Relaxed structures: Cs3SnSb3

In Cs3SnSb3, a fraction x of the Sb atoms was replaced by Bi. Every composition used one cell of 14 atoms with 6 of these sites, and the atoms and the lattice relaxed.

Cs6Sn2BiSb5 (P1), relaxed in PBEsol (VASP) (doubtful: it relaxed to a cell whose proportions differ from the given one's by over 8%):
14
Lattice="-0.8454 -4.4136 7.4257 0.8453 -4.4132 -7.4255 9.3885 2.2067 -0.0995" pbc="T T T"
Bi 4.746 -4.414 -5.563
Sb 8.097 -2.208 -3.858
Cs 1.921 -2.191 -3.755
Cs 5.641 -0.002 -1.863
Cs 5.669 -4.409 -1.813
Cs 9.293 -2.224 -0.164
Cs 9.327 -6.603 -0.143
Sb 3.059 -6.58 0.114
Sb 3.046 -2.248 0.116
Sn 6.89 -0.001 1.749
Sb 3.856 -4.413 1.83
Sn 6.795 -4.413 1.763
Sb 7.244 -2.205 3.575
Cs 1.09 -2.223 3.674

Cs6Sn2Bi3Sb3 (P1), relaxed in PBEsol (VASP) (doubtful: it relaxed to a cell whose proportions differ from the given one's by over 8%):
14
Lattice="-0.8593 -4.4852 7.4686 0.86 -4.485 -7.4685 9.3812 2.2418 -0.1184" pbc="T T T"
Sb 4.712 -4.476 -5.61
Sb 8.138 -2.243 -3.9
Cs 1.968 -2.261 -3.807
Cs 5.689 -4.461 -1.904
Cs 5.684 -0.025 -1.901
Cs 9.264 -6.731 -0.101
Cs 9.221 -2.241 -0.128
Bi 3.079 -6.72 0.083
Bi 3.092 -2.25 0.103
Sn 6.771 -4.528 1.759
Sn 6.769 0.042 1.759
Sb 3.856 -4.495 1.87
Bi 7.267 -2.243 3.597
Cs 1.117 -2.225 3.665

Cs6Sn2Bi5Sb (P1), relaxed in PBEsol (VASP) (doubtful: it relaxed to a cell whose proportions differ from the given one's by over 8%):
14
Lattice="-0.8602 -4.5379 7.5171 0.8607 -4.5378 -7.5172 9.4052 2.2683 -0.1172" pbc="T T T"
Sb 4.734 -4.538 -5.659
Bi 8.1 -2.266 -3.896
Cs 1.986 -2.285 -3.838
Cs 5.651 -4.541 -1.896
Cs 5.676 0.004 -1.844
Cs 9.305 -2.25 -0.118
Bi 3.051 -6.846 0.093
Bi 3.067 -2.231 0.09
Sn 6.898 -4.538 1.739
Sn 6.792 0 1.756
Bi 3.927 -4.539 1.887
Bi 7.248 -2.272 3.615
Cs 1.112 -2.253 3.678
Cs 8.413 -2.29 7.382

Cs3SnBi3 (P1), relaxed in r2SCAN (VASP):
14
Lattice="-0.8816 -4.5992 7.6509 0.8808 -4.6007 -7.6521 9.6439 2.3006 -0.1178" pbc="T T T"
Bi 4.89 -4.601 -5.757
Bi 8.31 -2.3 -3.978
Cs 2.009 -2.3 -3.912
Cs 5.818 -4.6 -1.884
Cs 5.819 0 -1.883
Cs 9.521 -6.899 -0.132
Cs 9.522 -2.299 -0.131
Bi 3.127 -6.9 0.078
Bi 3.127 -2.3 0.079
Sn 7.026 -4.598 1.804
Sn 7.026 0.002 1.805
Bi 4.009 -4.601 1.894
Cs 1.128 -2.3 3.739
Bi 7.428 -2.299 3.673

Cs3SnBi3 (P1), relaxed in PBEsol (VASP) (doubtful: it relaxed to a cell whose proportions differ from the given one's by over 8%):
14
Lattice="-0.8555 -4.5547 7.5369 0.8555 -4.5549 -7.5371 9.4408 2.2772 -0.1073" pbc="T T T"
Bi 4.797 -4.554 -5.647
Bi 8.095 -2.278 -3.904
Cs 1.958 -2.278 -3.848
Cs 5.679 -4.555 -1.833
Cs 5.679 0 -1.832
Cs 9.339 -6.832 -0.142
Cs 9.339 -2.278 -0.142
Bi 3.045 -6.832 0.084
Bi 3.045 -2.277 0.085
Sn 6.922 -4.555 1.755
Sn 6.922 0 1.755
Bi 3.941 -4.554 1.89
Bi 7.24 -2.278 3.633
Cs 1.102 -2.278 3.689
